Relaxed structures from a DFT study of these cases:
- a parallel bilayer of InSe in AbbA BccB stacking; sites lettered from the bottom, anions in capitals
- a parallel bilayer of InSe midway between AbbA BccB and AbbA CaaC stacking; sites lettered from the bottom, anions in capitals

They can include metastable forms, forms that only their symmetry keeps from distorting, and reference structures, such as a clean host or a free molecule. Many lattices were held, and may come from another functional.

A free-standing sheet (4 In and 4 Se atoms), relaxed in r2SCAN+rVV10:
8
Lattice="3.4685 -2.0026 0 3.4685 2.0026 0 0 0 28" pbc="T T F"
Se 0 0 7.092
In 2.312 0 8.372
In 2.312 0 11.16
Se 0 0 12.44
Se 2.312 0 15.561
In 4.625 0 16.84
In 4.625 0 19.628
Se 2.312 0 20.908

A free-standing sheet (4 In and 4 Se atoms), relaxed in r2SCAN+rVV10 with the layers' lateral shift held:
8
Lattice="3.4685 -2.0026 0 3.4685 2.0026 0 0 0 28" pbc="T T F"
Se 6.934 0 7.019
In 2.309 0 8.299
In 2.317 0 11.087
Se 0.002 0 12.368
Se 3.471 0 15.632
In 5.786 0 16.913
In 5.777 0 19.701
Se 3.465 0 20.981

A free-standing sheet (4 In and 4 Se atoms), relaxed in rev-vdW-DF2:
8
Lattice="3.4942 -2.0174 0 3.4942 2.0174 0 0 0 29" pbc="T T F"
Se 0 0 7.589
In 2.329 0 8.888
In 2.329 0 11.692
Se 0 0 12.994
Se 2.329 0 16.008
In 4.659 0 17.308
In 4.659 0 20.112
Se 2.329 0 21.411

A free-standing sheet (4 In and 4 Se atoms), relaxed in rev-vdW-DF2 with the layers' lateral shift held:
8
Lattice="3.4942 -2.0174 0 3.4942 2.0174 0 0 0 29" pbc="T T F"
Se 6.984 0 7.52
In 2.325 0 8.819
In 2.335 0 11.623
Se 0.003 0 12.925
Se 3.497 0 16.075
In 5.829 0 17.377
In 5.819 0 20.181
Se 3.49 0 21.48

A free-standing sheet (4 In and 4 Se atoms), relaxed in LDA:
8
Lattice="3.422 -1.9757 0 3.422 1.9757 0 0 0 28" pbc="T T F"
Se 0 0 7.252
In 2.281 0 8.534
In 2.281 0 11.276
Se 0 0 12.563
Se 2.281 0 15.438
In 4.563 0 16.724
In 4.563 0 19.466
Se 2.281 0 20.748

A free-standing sheet (4 In and 4 Se atoms), relaxed in LDA with the layers' lateral shift held:
8
Lattice="3.422 -1.9757 0 3.422 1.9757 0 0 0 28" pbc="T T F"
Se 6.838 0 7.171
In 2.275 0 8.453
In 2.289 0 11.196
Se 0.004 0 12.483
Se 3.426 0 15.517
In 5.711 0 16.804
In 5.697 0 19.547
Se 3.416 0 20.829
